Relaxed crystal structures

K2Cu7ZnS6 (Cmm2), relaxed in r2SCAN:
{"group": "Cmm2", "cell": {"a": 7.696, "b": 7.715, "c": 9.479}, "sites": [["Zn", "2a", 0, 0, 0.337], ["Cu", "2a", 0, 0, 0.6623], ["Cu", "2b", 0, 0.5, 0.3373], ["Cu", "2b", 0, 0.5, 0.6607], ["Cu", "4c", 0.25, 0.25, 0.3351], ["Cu", "4c", 0.25, 0.25, 0.6556], ["K", "4e", 0, 0.2505, -0.011], ["S", "4e", 0, 0.2499, 0.4953], ["S", "4d", 0.2501, 0, 0.1988], ["S", "4d", 0.2508, 0, 0.7894]]}

KCu4TeS2 (P4/mmm), relaxed in r2SCAN:
{"group": "P4/mmm", "cell": {"a": 3.846, "c": 10.212}, "sites": [["K", "1a", 0, 0, 0], ["Cu", "4i", 0, 0.5, 0.3127], ["Te", "1b", 0, 0, 0.5], ["S", "2h", 0.5, 0.5, 0.1903]]}

KBaCu4S4 (Cmmm), relaxed in r2SCAN:
{"group": "Cmmm", "cell": {"a": 5.439, "b": 12.824, "c": 5.444}, "sites": [["Ba", "2a", 0, 0, 0], ["K", "2c", 0.5, 0, 0.5], ["Cu", "8m", 0.25, 0.25, 0.2516], ["S", "4i", 0, 0.3562, 0], ["S", "4j", 0, 0.1433, 0.5]]}

BaCu4AsS2 (P4/mmm), relaxed in r2SCAN:
{"group": "P4/mmm", "cell": {"a": 3.86, "c": 9.455}, "sites": [["Ba", "1a", 0, 0, 0], ["Cu", "4i", 0, 0.5, 0.3386], ["As", "1b", 0, 0, 0.5], ["S", "2h", 0.5, 0.5, 0.1891]]}

KBa3Cu8S8 (C2/m), relaxed in r2SCAN:
{"group": "C2/m", "cell": {"a": 10.944, "b": 10.953, "c": 6.923, "beta": 113.32}, "sites": [["K", "2a", 0, 0, 0], ["Ba", "2b", 0, 0.5, 0], ["Ba", "4e", 0.25, 0.25, 0], ["Cu", "4h", 0, 0.1251, 0.5], ["Cu", "4h", 0, 0.3763, 0.5], ["Cu", "8j", 0.2501, 0.1244, 0.4975], ["S", "4i", 0.3213, 0, 0.2793], ["S", "4i", 0.8202, 0, 0.2871], ["S", "8j", 0.0711, 0.2516, 0.2843]]}

KBa3Cu8S8 (Pm), relaxed in r2SCAN:
{"group": "Pm", "cell": {"a": 9.227, "b": 3.989, "c": 10.344, "beta": 89.25}, "sites": [["K", "1b", 0.2635, 0.5, 0.331], ["Ba", "1b", 0.7643, 0.5, 0.1743], ["Ba", "1a", 0.7377, 0, 0.6736], ["Ba", "1a", 0.2378, 0, 0.8286], ["Cu", "1a", 0.0787, 0, 0.1358], ["Cu", "1a", 0.5472, 0, 0.388], ["Cu", "1b", 0.9445, 0.5, 0.8856], ["Cu", "1b", 0.4435, 0.5, 0.6131], ["Cu", "1b", 0.4137, 0.5, 0.057], ["Cu", "1b", 0.9203, 0.5, 0.452], ["Cu", "1a", 0.5819, 0, 0.9539], ["Cu", "1a", 0.0881, 0, 0.546], ["S", "1a", 0.4855, 0, 0.166], ["S", "1a", 0.9799, 0, 0.34], ["S", "1b", 0.5141, 0.5, 0.8359], ["S", "1b", 0.0188, 0.5, 0.6658], ["S", "1b", 0.1517, 0.5, 0.0486], ["S", "1b", 0.6555, 0.5, 0.457], ["S", "1a", 0.8408, 0, 0.9529], ["S", "1a", 0.346, 0, 0.5457]]}

KBa3Cu8S8 (Pm), relaxed in r2SCAN:
{"group": "Pm", "cell": {"a": 9.091, "b": 3.972, "c": 10.886, "beta": 90.47}, "sites": [["K", "1b", 0.3219, 0.5, 0.3595], ["Ba", "1b", 0.8252, 0.5, 0.1569], ["Ba", "1a", 0.7044, 0, 0.6533], ["Ba", "1a", 0.2083, 0, 0.8577], ["Cu", "1a", 0.1392, 0, 0.1688], ["Cu", "1a", 0.6286, 0, 0.3483], ["Cu", "1b", 0.8974, 0.5, 0.8471], ["Cu", "1b", 0.3951, 0.5, 0.6634], ["Cu", "1b", 0.4444, 0.5, 0.0696], ["Cu", "1b", 0.9431, 0.5, 0.4478], ["Cu", "1a", 0.5858, 0, 0.9483], ["Cu", "1a", 0.0846, 0, 0.56], ["S", "1a", 0.5311, 0, 0.1592], ["S", "1a", 1.0192, 0, 0.3478], ["S", "1b", 0.5063, 0.5, 0.8498], ["S", "1b", 0.004, 0.5, 0.662], ["S", "1b", 0.1847, 0.5, 0.079], ["S", "1b", 0.6818, 0.5, 0.4326], ["S", "1a", 0.848, 0, 0.932], ["S", "1a", 0.3428, 0, 0.583]]}
